Relaxed structures: Fd-3m SrPd2(100) on I-42m Cu2HgSiTe4(001)

5 cells of SrPd2(100) on 4 of Cu2HgSiTe4(001), with [031] along [100]; the film is strained by −1.2% and −1.2% in the plane and +1.6% along its normal. The learned potential PET-MAD placed the film on the substrate, for up to three pairs of terminations. DFT then relaxed up to 6 Å on each side of the interface, with the rest of the substrate held and the rest of the film rigid, and the same atoms of each slab alone.

The interface (32 Cu, 16 Hg, 60 Pd, 16 Si, 30 Sr and 64 Te atoms), relaxed in r2SCAN+rVV10:
218
Lattice="12.2426 0 0 0 12.2426 0 0 0 48" pbc="T T F"
Cu 3.059 0.046 7.125
Cu 9.18 0.046 7.125
Cu 3.059 6.167 7.125
Cu 9.18 6.167 7.125
Te 4.968 1.529 7.153
Te 11.089 1.529 7.153
Te 1.196 4.625 7.153
Te 7.317 4.625 7.153
Te 4.968 7.65 7.153
Te 11.089 7.65 7.153
Te 1.196 10.746 7.153
Te 7.317 10.746 7.153
Hg 3.053 3.045 8.65
Hg 9.174 3.045 8.65
Hg 3.053 9.167 8.65
Hg 9.174 9.167 8.65
Si 6.12 6.12 8.816
Si 12.241 6.12 8.816
Si 6.12 12.241 8.816
Si 12.241 12.241 8.816
Te 1.426 1.411 10.377
Te 7.547 1.411 10.377
Te 4.687 4.706 10.369
Te 10.809 4.706 10.369
Te 1.426 7.532 10.377
Te 7.547 7.532 10.377
Te 4.687 10.828 10.369
Te 10.809 10.828 10.369
Cu 3.061 0 11.722
Cu 9.182 0 11.722
Cu 0 3.061 11.722
Cu 6.121 3.061 11.722
Cu 3.061 6.121 11.722
Cu 9.182 6.121 11.722
Cu 0 9.182 11.722
Cu 6.121 9.182 11.722
Te 4.463 1.659 13.072
Te 10.584 1.659 13.072
Te 1.659 4.463 13.072
Te 7.78 4.463 13.072
Te 4.463 7.78 13.072
Te 10.584 7.78 13.072
Te 1.659 10.584 13.072
Te 7.78 10.584 13.072
Hg 0 0 14.67
Hg 6.121 0 14.67
Si 3.061 3.061 14.67
Si 9.182 3.061 14.67
Hg 0 6.121 14.67
Hg 6.121 6.121 14.67
Si 3.061 9.182 14.67
Si 9.182 9.182 14.67
Te 1.659 1.659 16.268
Te 7.78 1.659 16.268
Te 4.463 4.463 16.268
Te 10.584 4.463 16.268
Te 1.659 7.78 16.268
Te 7.78 7.78 16.268
Te 4.463 10.584 16.268
Te 10.584 10.584 16.268
Cu 3.061 0 17.618
Cu 9.182 0 17.618
Cu 0 3.061 17.618
Cu 6.121 3.061 17.618
Cu 3.061 6.121 17.618
Cu 9.182 6.121 17.618
Cu 0 9.182 17.618
Cu 6.121 9.182 17.618
Te 4.719 1.402 18.969
Te 10.84 1.402 18.969
Te 1.402 4.719 18.969
Te 7.523 4.719 18.969
Te 4.719 7.523 18.969
Te 10.84 7.523 18.969
Te 1.402 10.84 18.969
Te 7.523 10.84 18.969
Si 0 0 20.567
Si 6.121 0 20.567
Hg 3.061 3.061 20.567
Hg 9.182 3.061 20.567
Si 0 6.121 20.567
Si 6.121 6.121 20.567
Hg 3.061 9.182 20.567
Hg 9.182 9.182 20.567
Te 1.402 1.402 22.164
Te 7.523 1.402 22.164
Te 4.719 4.719 22.164
Te 10.84 4.719 22.164
Te 1.402 7.523 22.164
Te 7.523 7.523 22.164
Te 4.719 10.84 22.164
Te 10.84 10.84 22.164
Cu 3.061 0 23.515
Cu 9.182 0 23.515
Cu 0 3.061 23.515
Cu 6.121 3.061 23.515
Cu 3.061 6.121 23.515
Cu 9.182 6.121 23.515
Cu 0 9.182 23.515
Cu 6.121 9.182 23.515
Te 1.706 4.461 24.841
Te 4.534 7.652 24.778
Te 7.839 10.546 24.81
Te 4.425 1.616 24.935
Te 10.521 1.729 24.943
Te 7.689 4.565 24.859
Te 10.597 7.783 24.933
Te 1.657 10.612 24.856
Hg 7.122 0.91 26.05
Si 3.288 9.255 26.255
Hg 0.252 6.233 26.417
Hg 0.524 0.423 26.457
Si 2.794 2.833 26.497
Si 8.681 2.875 26.46
Si 8.814 8.907 26.541
Hg 5.954 5.999 26.637
Te 5.199 10.23 27.436
Te 10.458 10.468 27.997
Cu 1.184 2.396 28.052
Te 4.32 4.081 28.191
Te 2.041 8.197 28.226
Sr 10.225 1.355 28.579
Sr 10.466 7.405 28.832
Te 11.685 4.276 28.944
Cu 4.7 8.14 29.105
Cu 0.458 9.932 29.237
Te 7.065 7.029 29.265
Te 7.029 0.453 29.36
Te 1.014 0.297 29.534
Cu 4.753 1.838 29.596
Sr 7.299 3.724 29.588
Sr 2.236 5.695 30.12
Sr 4.29 11.031 30.277
Pd 10.051 3.536 31.123
Pd 5.229 6.033 31.109
Pd 11.448 5.879 31.237
Pd 0.363 8.313 31.247
Pd 2.88 1.107 31.303
Pd 8.754 1.214 31.277
Pd 4.077 3.575 31.253
Pd 6.294 8.588 31.29
Pd 7.472 10.971 31.335
Pd 1.505 10.76 31.458
Sr 10.593 10.823 31.534
Sr 0.714 3.002 31.788
Sr 8.372 6.167 32.143
Sr 3.33 8.361 32.259
Sr 5.883 1.253 32.378
Pd 3.374 5.397 33.146
Pd 10.716 7.817 33.127
Pd 10.653 1.655 33.167
Pd 8.315 3.095 33.174
Pd 5.872 4.275 33.177
Pd 0.923 6.531 33.202
Pd 8.263 9.118 33.185
Pd 0.885 0.429 33.269
Pd 5.764 10.285 33.294
Pd 3.368 11.521 33.312
Sr 10.792 4.724 34.142
Sr 8.363 12.082 34.15
Sr 3.296 2.411 34.163
Sr 5.837 7.227 34.176
Sr 0.787 9.677 34.175
Pd 0.289 2.32 35.146
Pd 1.538 4.757 35.14
Pd 8.906 7.234 35.137
Pd 10.107 9.669 35.13
Pd 6.457 2.382 35.167
Pd 7.677 4.824 35.156
Pd 2.747 7.214 35.157
Pd 3.949 9.67 35.194
Pd 11.297 12.129 35.171
Pd 5.218 12.158 35.189
Sr 9.486 2.338 36.163
Sr 4.589 4.786 36.163
Sr 11.935 7.235 36.163
Sr 7.038 9.683 36.163
Sr 2.141 12.132 36.163
Pd 7.027 0.506 37.128
Pd 4.605 1.718 37.128
Pd 2.13 2.954 37.128
Pd 11.95 4.167 37.128
Pd 9.476 5.403 37.128
Pd 7.053 6.615 37.128
Pd 4.579 7.851 37.128
Pd 2.156 9.064 37.128
Pd 11.925 10.3 37.128
Pd 9.502 11.512 37.128
Sr 11.934 1.112 38.177
Sr 7.037 3.561 38.177
Sr 2.14 6.009 38.177
Sr 9.486 8.458 38.177
Sr 4.589 10.906 38.177
Pd 2.764 1.125 39.025
Pd 8.871 1.1 39.022
Pd 3.974 3.549 39.022
Pd 10.11 3.574 39.025
Pd 5.213 6.022 39.025
Pd 11.32 5.997 39.022
Pd 6.423 8.446 39.022
Pd 0.316 8.471 39.025
Pd 1.526 10.894 39.022
Pd 7.661 10.92 39.025
Sr 5.815 1.113 40.574
Sr 0.918 3.562 40.574
Sr 8.263 6.011 40.574
Sr 3.366 8.459 40.574
Sr 10.712 10.907 40.574
Pd 0.918 0.504 40.898
Pd 10.719 1.724 40.902
Pd 8.263 2.952 40.898
Pd 5.822 4.173 40.902
Pd 3.366 5.401 40.898
Pd 0.925 6.621 40.902
Pd 10.712 7.849 40.898
Pd 8.27 9.07 40.902
Pd 5.815 10.298 40.898
Pd 3.373 11.518 40.902

The strained slab of Fd-3m SrPd2(100) alone (60 Pd and 30 Sr atoms), relaxed in r2SCAN+rVV10:
90
Lattice="12.2426 0 0 0 12.2426 0 0 0 24" pbc="T T F"
Sr 11.954 1.109 6.611
Sr 7.058 3.557 6.611
Sr 2.16 6.006 6.611
Sr 9.506 8.455 6.611
Sr 4.609 10.903 6.611
Pd 2.786 1.128 7.732
Pd 8.883 1.088 7.736
Pd 3.985 3.536 7.736
Pd 10.132 3.577 7.732
Pd 5.235 6.025 7.732
Pd 11.331 5.985 7.736
Pd 6.434 8.433 7.736
Pd 0.338 8.474 7.732
Pd 1.537 10.882 7.736
Pd 7.683 10.922 7.732
Sr 5.833 1.109 8.79
Sr 0.936 3.558 8.79
Sr 8.282 6.006 8.79
Sr 3.385 8.455 8.79
Sr 10.73 10.904 8.79
Pd 0.933 0.502 9.64
Pd 10.737 1.718 9.64
Pd 8.279 2.951 9.64
Pd 5.84 4.166 9.64
Pd 3.382 5.399 9.64
Pd 0.943 6.615 9.64
Pd 10.727 7.848 9.64
Pd 8.289 9.063 9.64
Pd 5.83 10.297 9.64
Pd 3.392 11.512 9.64
Sr 3.385 2.334 10.704
Sr 10.731 4.783 10.704
Sr 5.834 7.231 10.704
Sr 0.937 9.68 10.704
Sr 8.282 12.128 10.704
Pd 0.325 2.33 11.64
Pd 6.449 2.339 11.64
Pd 1.552 4.788 11.64
Pd 7.67 4.778 11.64
Pd 2.773 7.227 11.64
Pd 8.897 7.236 11.64
Pd 4 9.685 11.64
Pd 10.119 9.675 11.64
Pd 5.221 12.124 11.64
Pd 11.346 12.133 11.64
Sr 9.507 2.335 12.658
Sr 4.609 4.784 12.658
Sr 11.955 7.232 12.658
Sr 7.058 9.681 12.658
Sr 2.161 12.129 12.658
Pd 7.048 0.503 13.622
Pd 4.625 1.716 13.622
Pd 2.151 2.952 13.622
Pd 11.97 4.164 13.622
Pd 9.496 5.4 13.622
Pd 7.073 6.613 13.622
Pd 4.599 7.849 13.622
Pd 2.176 9.061 13.622
Pd 11.945 10.297 13.622
Pd 9.522 11.51 13.622
Sr 11.954 1.11 14.671
Sr 7.058 3.558 14.671
Sr 2.16 6.007 14.671
Sr 9.506 8.455 14.671
Sr 4.609 10.904 14.671
Pd 2.784 1.123 15.519
Pd 8.891 1.098 15.516
Pd 3.994 3.546 15.516
Pd 10.13 3.572 15.519
Pd 5.233 6.02 15.519
Pd 11.34 5.995 15.516
Pd 6.443 8.443 15.516
Pd 0.336 8.469 15.519
Pd 1.546 10.892 15.516
Pd 7.681 10.917 15.519
Sr 5.835 1.111 17.069
Sr 0.938 3.56 17.069
Sr 8.283 6.008 17.069
Sr 3.386 8.457 17.069
Sr 10.732 10.905 17.069
Pd 0.938 0.501 17.392
Pd 10.739 1.722 17.397
Pd 8.283 2.95 17.392
Pd 5.842 4.17 17.397
Pd 3.386 5.399 17.392
Pd 0.945 6.619 17.397
Pd 10.732 7.847 17.392
Pd 8.29 9.067 17.397
Pd 5.835 10.296 17.392
Pd 3.393 11.516 17.397

The interface (32 Cu, 16 Hg, 60 Pd, 16 Si, 30 Sr and 64 Te atoms), relaxed in r2SCAN+rVV10:
218
Lattice="12.2426 0 0 0 12.2426 0 0 0 48" pbc="T T F"
Cu 3.059 0.046 7.064
Cu 9.18 0.046 7.064
Te 4.968 1.529 7.092
Te 11.089 1.529 7.092
Te 1.196 4.625 7.092
Te 7.317 4.625 7.092
Cu 3.059 6.167 7.064
Cu 9.18 6.167 7.064
Te 4.968 7.65 7.092
Te 11.089 7.65 7.092
Te 1.196 10.746 7.092
Te 7.317 10.746 7.092
Hg 3.053 3.045 8.59
Hg 9.174 3.045 8.59
Hg 3.053 9.167 8.59
Hg 9.174 9.167 8.59
Si 6.12 6.12 8.755
Si 12.241 6.12 8.755
Si 6.12 12.241 8.755
Si 12.241 12.241 8.755
Te 1.426 1.411 10.316
Te 7.547 1.411 10.316
Te 4.687 4.706 10.308
Te 10.809 4.706 10.308
Te 1.426 7.532 10.316
Te 7.547 7.532 10.316
Te 4.687 10.828 10.308
Te 10.809 10.828 10.308
Cu 3.061 0 11.661
Cu 9.182 0 11.661
Cu 0 3.061 11.661
Cu 6.121 3.061 11.661
Cu 3.061 6.121 11.661
Cu 9.182 6.121 11.661
Cu 0 9.182 11.661
Cu 6.121 9.182 11.661
Te 4.463 1.659 13.012
Te 10.584 1.659 13.012
Te 1.659 4.463 13.012
Te 7.78 4.463 13.012
Te 4.463 7.78 13.012
Te 10.584 7.78 13.012
Te 1.659 10.584 13.012
Te 7.78 10.584 13.012
Hg 0 0 14.61
Hg 6.121 0 14.61
Si 3.061 3.061 14.61
Si 9.182 3.061 14.61
Hg 0 6.121 14.61
Hg 6.121 6.121 14.61
Si 3.061 9.182 14.61
Si 9.182 9.182 14.61
Te 1.659 1.659 16.207
Te 7.78 1.659 16.207
Te 4.463 4.463 16.207
Te 10.584 4.463 16.207
Te 1.659 7.78 16.207
Te 7.78 7.78 16.207
Te 4.463 10.584 16.207
Te 10.584 10.584 16.207
Cu 3.061 0 17.558
Cu 9.182 0 17.558
Cu 0 3.061 17.558
Cu 6.121 3.061 17.558
Cu 3.061 6.121 17.558
Cu 9.182 6.121 17.558
Cu 0 9.182 17.558
Cu 6.121 9.182 17.558
Te 4.719 1.402 18.909
Te 10.84 1.402 18.909
Te 1.402 4.719 18.909
Te 7.523 4.719 18.909
Te 4.719 7.523 18.909
Te 10.84 7.523 18.909
Te 1.402 10.84 18.909
Te 7.523 10.84 18.909
Si 0 0 20.506
Si 6.121 0 20.506
Hg 3.061 3.061 20.506
Hg 9.182 3.061 20.506
Si 0 6.121 20.506
Si 6.121 6.121 20.506
Hg 3.061 9.182 20.506
Hg 9.182 9.182 20.506
Te 1.402 1.402 22.104
Te 7.523 1.402 22.104
Te 4.719 4.719 22.104
Te 10.84 4.719 22.104
Te 1.402 7.523 22.104
Te 7.523 7.523 22.104
Te 4.719 10.84 22.104
Te 10.84 10.84 22.104
Cu 3.061 0 23.454
Cu 9.182 0 23.454
Cu 0 3.061 23.454
Cu 6.121 3.061 23.454
Cu 3.061 6.121 23.454
Cu 9.182 6.121 23.454
Cu 0 9.182 23.454
Cu 6.121 9.182 23.454
Te 1.519 10.685 24.735
Te 10.726 1.554 24.758
Te 4.42 1.74 24.756
Te 10.726 7.633 24.835
Te 4.536 7.77 24.769
Te 7.804 4.353 24.921
Te 1.49 4.591 24.884
Te 7.686 10.706 24.877
Si 9.111 9.06 26.096
Si 3.065 9.284 26.134
Si 9.655 3.243 26.343
Si 3.133 3.333 26.351
Hg 12.084 12.017 26.611
Hg 5.042 5.126 26.767
Hg 11.062 5.422 27.067
Hg 5.963 1.881 27.167
Te 7.585 7.394 27.276
Cu 5.007 7.805 27.417
Te 4.298 11.053 27.409
Te 1.979 7.381 27.453
Te 9.125 1.003 27.974
Sr 7.46 10.56 28.549
Cu 12.046 7.194 28.699
Pd 11.17 11.78 29.148
Cu 5.439 3.994 29.189
Te 10.561 9.236 29.242
Te 0.808 1.322 29.282
Pd 9.479 6.78 29.286
Pd 3.591 6.862 29.431
Pd 7.168 1.904 29.545
Te 2.714 4.363 29.469
Te 8.222 4.424 29.455
Pd 4.72 9.423 29.472
Sr 1.724 9.951 29.503
Sr 4.01 1.221 29.655
Sr 11.523 4.268 29.998
Sr 6.486 7.035 30.336
Cu 9.195 0.388 30.599
Pd 1.59 6.196 31.319
Pd 11.476 7.479 31.271
Pd 8.938 8.811 31.35
Pd 11.436 1.42 31.424
Pd 1.696 0.134 31.478
Pd 9.071 2.741 31.46
Pd 6.556 3.872 31.514
Pd 4.21 5.083 31.489
Pd 6.489 9.938 31.503
Pd 4.086 11.109 31.512
Sr 6.587 0.714 32.239
Sr 11.351 10.626 32.183
Sr 3.872 8.15 32.278
Sr 1.785 3.139 32.353
Sr 9.095 5.75 32.374
Pd 9.58 0.752 33.282
Pd 12.06 5.661 33.304
Pd 0.985 8.137 33.298
Pd 3.531 0.756 33.392
Pd 4.75 3.199 33.384
Pd 10.898 3.235 33.376
Pd 5.953 5.713 33.416
Pd 7.197 8.102 33.364
Pd 2.201 10.571 33.388
Pd 8.396 10.573 33.363
Sr 0.41 0.76 34.342
Sr 7.804 3.223 34.324
Sr 2.865 5.689 34.324
Sr 10.271 8.176 34.329
Sr 5.336 10.553 34.341
Pd 7.788 0.175 35.327
Pd 5.34 1.399 35.327
Pd 2.891 2.623 35.327
Pd 0.443 3.847 35.327
Pd 10.237 5.072 35.327
Pd 7.788 6.296 35.327
Pd 5.34 7.52 35.327
Pd 2.891 8.744 35.327
Pd 0.443 9.969 35.327
Pd 10.237 11.193 35.327
Sr 10.23 1.997 36.323
Sr 5.333 4.445 36.323
Sr 0.436 6.894 36.323
Sr 7.781 9.342 36.323
Sr 2.884 11.791 36.323
Pd 1.068 2.035 37.316
Pd 7.178 2.015 37.287
Pd 2.281 4.464 37.287
Pd 8.413 4.484 37.316
Pd 3.516 6.932 37.316
Pd 9.627 6.912 37.287
Pd 4.73 9.361 37.287
Pd 10.862 9.381 37.316
Pd 5.965 11.829 37.316
Pd 12.075 11.809 37.287
Sr 4.104 1.983 38.32
Sr 11.45 4.432 38.32
Sr 6.553 6.88 38.32
Sr 1.656 9.329 38.32
Sr 9.001 11.777 38.32
Pd 1.679 0.195 39.205
Pd 11.472 1.419 39.204
Pd 9.024 2.643 39.205
Pd 6.575 3.867 39.204
Pd 4.127 5.092 39.205
Pd 1.678 6.316 39.204
Pd 11.473 7.54 39.205
Pd 9.023 8.764 39.204
Pd 6.576 9.989 39.205
Pd 4.126 11.213 39.204
Sr 6.551 0.757 40.611
Sr 1.653 3.206 40.611
Sr 8.999 5.654 40.611
Sr 4.102 8.103 40.611
Sr 11.448 10.551 40.611
Pd 9.622 0.78 40.983
Pd 4.725 3.228 40.983
Pd 12.071 5.677 40.983
Pd 7.174 8.125 40.983
Pd 2.276 10.574 40.983

The strained slab of Fd-3m SrPd2(100) alone (60 Pd and 30 Sr atoms), relaxed in r2SCAN+rVV10:
90
Lattice="12.2426 0 0 0 12.2426 0 0 0 25.6" pbc="T T F"
Pd 9.688 6.836 7.146
Pd 3.564 6.878 7.143
Pd 4.773 9.281 7.125
Pd 12.11 11.789 7.146
Pd 7.238 1.925 7.154
Sr 6.606 6.787 7.497
Sr 1.688 9.286 7.502
Sr 9.043 11.702 7.543
Sr 4.247 1.882 7.633
Sr 11.446 4.439 7.64
Pd 1.758 0.179 8.906
Pd 11.544 1.422 8.916
Pd 9.092 2.603 8.926
Pd 6.618 3.794 8.931
Pd 4.142 4.947 8.9
Pd 1.686 6.182 8.907
Pd 11.529 7.48 8.931
Pd 9.072 8.716 8.921
Pd 6.64 9.935 8.914
Pd 4.186 11.174 8.912
Sr 4.168 8.074 9.818
Sr 11.517 10.518 9.808
Sr 6.652 0.697 9.858
Sr 1.729 3.183 9.866
Sr 9.019 5.639 9.851
Pd 9.698 0.738 10.828
Pd 3.577 0.754 10.833
Pd 4.779 3.168 10.835
Pd 10.918 3.217 10.834
Pd 6.004 5.641 10.826
Pd 12.121 5.627 10.838
Pd 1.12 8.095 10.823
Pd 7.226 8.082 10.832
Pd 2.328 10.531 10.817
Pd 8.477 10.554 10.827
Sr 0.499 0.732 11.816
Sr 7.85 3.186 11.825
Sr 2.953 5.642 11.813
Sr 10.298 8.093 11.82
Sr 5.394 10.525 11.817
Pd 7.847 0.125 12.808
Pd 5.399 1.349 12.808
Pd 2.95 2.574 12.808
Pd 0.501 3.798 12.808
Pd 10.296 5.022 12.808
Pd 7.847 6.247 12.808
Pd 5.399 7.471 12.808
Pd 2.95 8.695 12.808
Pd 0.501 9.919 12.808
Pd 10.296 11.144 12.808
Sr 10.289 1.947 13.804
Sr 5.392 4.396 13.804
Sr 0.495 6.845 13.804
Sr 7.84 9.293 13.804
Sr 2.943 11.742 13.804
Pd 1.127 1.986 14.797
Pd 7.237 1.966 14.769
Pd 2.34 4.414 14.769
Pd 8.472 4.434 14.797
Pd 3.575 6.883 14.797
Pd 9.686 6.863 14.769
Pd 4.789 9.311 14.769
Pd 10.921 9.332 14.797
Pd 6.024 11.78 14.797
Pd 12.134 11.76 14.769
Sr 4.163 1.934 15.801
Sr 11.509 4.382 15.801
Sr 6.612 6.831 15.801
Sr 1.715 9.279 15.801
Sr 9.06 11.728 15.801
Pd 1.737 0.146 16.686
Pd 11.531 1.369 16.685
Pd 9.083 2.594 16.686
Pd 6.634 3.818 16.685
Pd 4.186 5.043 16.686
Pd 1.737 6.267 16.685
Pd 11.532 7.491 16.686
Pd 9.082 8.715 16.685
Pd 6.635 9.94 16.686
Pd 4.185 11.164 16.685
Sr 6.609 0.708 18.092
Sr 1.712 3.156 18.092
Sr 9.058 5.605 18.092
Sr 4.161 8.053 18.092
Sr 11.506 10.502 18.092
Pd 9.681 0.73 18.464
Pd 4.784 3.179 18.464
Pd 12.13 5.627 18.464
Pd 7.232 8.076 18.464
Pd 2.335 10.524 18.464

The interface (32 Cu, 16 Hg, 60 Pd, 16 Si, 30 Sr and 64 Te atoms), relaxed in r2SCAN+rVV10:
218
Lattice="12.2426 0 0 0 12.2426 0 0 0 48" pbc="T T F"
Cu 3.059 0.046 6.992
Cu 9.18 0.046 6.992
Te 4.968 1.529 7.02
Te 11.089 1.529 7.02
Te 1.196 4.625 7.02
Te 7.317 4.625 7.02
Cu 3.059 6.167 6.992
Cu 9.18 6.167 6.992
Te 4.968 7.65 7.02
Te 11.089 7.65 7.02
Te 1.196 10.746 7.02
Te 7.317 10.746 7.02
Hg 3.053 3.045 8.517
Hg 9.174 3.045 8.517
Hg 3.053 9.167 8.517
Hg 9.174 9.167 8.517
Si 6.12 6.12 8.683
Si 12.241 6.12 8.683
Si 6.12 12.241 8.683
Si 12.241 12.241 8.683
Te 1.426 1.411 10.244
Te 7.547 1.411 10.244
Te 4.687 4.706 10.236
Te 10.809 4.706 10.236
Te 1.426 7.532 10.244
Te 7.547 7.532 10.244
Te 4.687 10.828 10.236
Te 10.809 10.828 10.236
Cu 3.061 0 11.589
Cu 9.182 0 11.589
Cu 0 3.061 11.589
Cu 6.121 3.061 11.589
Cu 3.061 6.121 11.589
Cu 9.182 6.121 11.589
Cu 0 9.182 11.589
Cu 6.121 9.182 11.589
Te 4.463 1.659 12.939
Te 10.584 1.659 12.939
Te 1.659 4.463 12.939
Te 7.78 4.463 12.939
Te 4.463 7.78 12.939
Te 10.584 7.78 12.939
Te 1.659 10.584 12.939
Te 7.78 10.584 12.939
Hg 0 0 14.537
Hg 6.121 0 14.537
Si 3.061 3.061 14.537
Si 9.182 3.061 14.537
Hg 0 6.121 14.537
Hg 6.121 6.121 14.537
Si 3.061 9.182 14.537
Si 9.182 9.182 14.537
Te 1.659 1.659 16.135
Te 7.78 1.659 16.135
Te 4.463 4.463 16.135
Te 10.584 4.463 16.135
Te 1.659 7.78 16.135
Te 7.78 7.78 16.135
Te 4.463 10.584 16.135
Te 10.584 10.584 16.135
Cu 3.061 0 17.485
Cu 9.182 0 17.485
Cu 0 3.061 17.485
Cu 6.121 3.061 17.485
Cu 3.061 6.121 17.485
Cu 9.182 6.121 17.485
Cu 0 9.182 17.485
Cu 6.121 9.182 17.485
Te 4.719 1.402 18.836
Te 10.84 1.402 18.836
Te 1.402 4.719 18.836
Te 7.523 4.719 18.836
Te 4.719 7.523 18.836
Te 10.84 7.523 18.836
Te 1.402 10.84 18.836
Te 7.523 10.84 18.836
Si 0 0 20.434
Si 6.121 0 20.434
Hg 3.061 3.061 20.434
Hg 9.182 3.061 20.434
Si 0 6.121 20.434
Si 6.121 6.121 20.434
Hg 3.061 9.182 20.434
Hg 9.182 9.182 20.434
Te 1.402 1.402 22.031
Te 7.523 1.402 22.031
Te 4.719 4.719 22.031
Te 10.84 4.719 22.031
Te 1.402 7.523 22.031
Te 7.523 7.523 22.031
Te 4.719 10.84 22.031
Te 10.84 10.84 22.031
Cu 3.061 0 23.382
Cu 9.182 0 23.382
Cu 0 3.061 23.382
Cu 6.121 3.061 23.382
Cu 3.061 6.121 23.382
Cu 9.182 6.121 23.382
Cu 0 9.182 23.382
Cu 6.121 9.182 23.382
Te 7.776 10.635 24.61
Te 10.637 1.598 24.748
Te 4.361 1.741 24.658
Te 4.467 7.814 24.702
Te 1.676 10.576 24.746
Te 1.561 4.502 24.819
Te 7.776 4.473 24.781
Te 10.427 7.876 24.75
Hg 6.243 0.273 26.044
Si 2.847 2.901 26.348
Si 9.32 3.126 26.308
Hg 12.052 6.27 26.44
Si 8.775 9.101 26.387
Si 3.259 9.353 26.385
Hg 12.149 12.026 26.416
Hg 5.851 6.254 26.546
Te 7.985 1.602 27.85
Te 2.329 7.457 27.863
Cu 7.092 8.629 27.902
Te 5.206 10.533 27.904
Te 2.027 1.125 28.027
Te 4.222 4.145 28.038
Cu 0.076 8.494 28.025
Te 10.502 10.248 28.037
Te 10.97 4.094 28.072
Te 8.177 6.266 28.115
Cu 11.734 1.658 28.238
Cu 6.755 2.316 29.912
Pd 5.155 0.035 30.048
Pd 3.986 2.422 30.022
Pd 9.806 2.401 30.001
Pd 2.625 4.997 30.049
Pd 11.293 0.049 30.148
Pd 8.549 4.735 30.159
Pd 1.312 7.326 30.22
Pd 6.179 9.659 30.157
Pd 0.101 9.831 30.176
Pd 7.47 7.383 30.286
Sr 8.349 11.727 30.322
Sr 10.524 7.287 30.507
Sr 3.113 9.868 30.569
Sr 0.785 2.593 30.769
Sr 5.589 5.136 30.809
Pd 3.224 0.643 32.002
Pd 10.527 4.23 32.026
Pd 5.667 1.837 32.1
Pd 8.075 2.962 32.106
Pd 0.701 5.496 32.051
Pd 3.17 6.747 32.119
Pd 8.1 9.205 32.121
Pd 10.567 10.384 32.113
Pd 0.819 11.651 32.085
Pd 5.614 7.974 32.163
Sr 10.489 1.183 32.882
Sr 3.227 3.676 32.924
Sr 5.681 11.075 32.89
Sr 8.15 6.096 33
Sr 0.727 8.576 32.988
Pd 1.381 1.256 33.982
Pd 0.127 3.645 33.986
Pd 6.251 3.685 34.013
Pd 5.029 6.111 34.03
Pd 11.128 6.109 33.986
Pd 3.781 8.588 34.029
Pd 9.937 8.557 34.024
Pd 2.624 11.025 33.994
Pd 8.721 11.038 34.026
Pd 7.46 1.21 34.059
Sr 4.404 1.212 34.978
Sr 9.339 3.64 34.97
Sr 1.957 6.101 34.951
Sr 6.863 8.591 34.961
Sr 11.778 11.046 34.955
Pd 9.322 0.61 35.981
Pd 11.768 1.833 35.982
Pd 1.976 3.058 35.981
Pd 4.422 4.282 35.982
Pd 6.873 5.507 35.981
Pd 9.319 6.73 35.982
Pd 11.77 7.955 35.981
Pd 1.974 9.179 35.982
Pd 4.425 10.404 35.981
Pd 6.871 11.627 35.982
Sr 6.87 2.446 36.94
Sr 11.767 4.894 36.94
Sr 4.422 7.343 36.94
Sr 9.319 9.791 36.94
Sr 1.973 12.24 36.94
Pd 11.153 0.004 37.992
Pd 9.936 2.44 37.993
Pd 3.807 2.453 37.992
Pd 2.59 4.888 37.993
Pd 8.704 4.901 37.992
Pd 1.359 7.35 37.992
Pd 7.487 7.337 37.993
Pd 0.142 9.785 37.993
Pd 6.256 9.798 37.992
Pd 5.039 12.234 37.993
Sr 0.745 2.444 38.852
Sr 5.642 4.892 38.852
Sr 10.539 7.341 38.852
Sr 3.193 9.789 38.852
Sr 8.09 12.238 38.852
Pd 3.162 0.592 39.91
Pd 5.679 1.848 39.915
Pd 8.059 3.04 39.91
Pd 10.576 4.296 39.915
Pd 0.714 5.489 39.91
Pd 3.231 6.745 39.915
Pd 5.611 7.937 39.91
Pd 8.128 9.194 39.915
Pd 10.508 10.386 39.91
Pd 0.782 11.642 39.915
Sr 10.537 1.222 41.033
Sr 3.191 3.67 41.033
Sr 8.088 6.119 41.033
Sr 0.743 8.567 41.033
Sr 5.64 11.016 41.033
